Relaxed crystal structures

Lu2HfO5 (P-1), relaxed in r2SCAN:
{"group": "P-1", "cell": {"a": 6.331, "b": 8.16, "c": 8.917, "alpha": 112.21, "beta": 90.71, "gamma": 75.77}, "sites": [["Hf", "2i", 0.0372, 0.1277, 0.2088], ["Hf", "2i", 0.2198, 0.6012, 0.0475], ["Lu", "2i", 0.653, 0.8789, 0.1103], ["Lu", "2i", 0.4188, 0.3834, 0.3023], ["Lu", "2i", 0.8685, 0.6657, 0.3892], ["Lu", "2i", 0.315, 0.8701, 0.4858], ["O", "2i", 0.6506, 0.9131, 0.871], ["O", "2i", 0.9698, 0.157, 0.9652], ["O", "2i", 0.4998, 0.3592, 0.0401], ["O", "2i", 0.8681, 0.6035, 0.1229], ["O", "2i", 0.7139, 0.1567, 0.2682], ["O", "2i", 0.0632, 0.3824, 0.3369], ["O", "2i", 0.5773, 0.6094, 0.4499], ["O", "2i", 0.9157, 0.9186, 0.5853], ["O", "2i", 0.4041, 0.1141, 0.6493], ["O", "2i", 0.786, 0.3476, 0.7154]]}

Lu2HfO5 (P-1), relaxed in r2SCAN:
{"group": "P-1", "cell": {"a": 6.428, "b": 8.109, "c": 8.849, "alpha": 112.53, "beta": 91.04, "gamma": 75.92}, "sites": [["Hf", "2i", 0.0455, 0.1174, 0.2038], ["Hf", "2i", 0.3372, 0.8625, 0.4792], ["Lu", "2i", 0.2181, 0.6009, 0.0493], ["Lu", "2i", 0.66, 0.8706, 0.1053], ["Lu", "2i", 0.4166, 0.3794, 0.2999], ["Lu", "2i", 0.8799, 0.6646, 0.3929], ["O", "2i", 0.6446, 0.9137, 0.8649], ["O", "2i", 0.9861, 0.148, 0.9709], ["O", "2i", 0.4892, 0.3537, 0.0477], ["O", "2i", 0.8717, 0.6165, 0.1358], ["O", "2i", 0.7242, 0.1546, 0.2927], ["O", "2i", 0.063, 0.3776, 0.3407], ["O", "2i", 0.5783, 0.6174, 0.4499], ["O", "2i", 0.8764, 0.9447, 0.5941], ["O", "2i", 0.4146, 0.108, 0.6439], ["O", "2i", 0.7853, 0.3382, 0.6856]]}
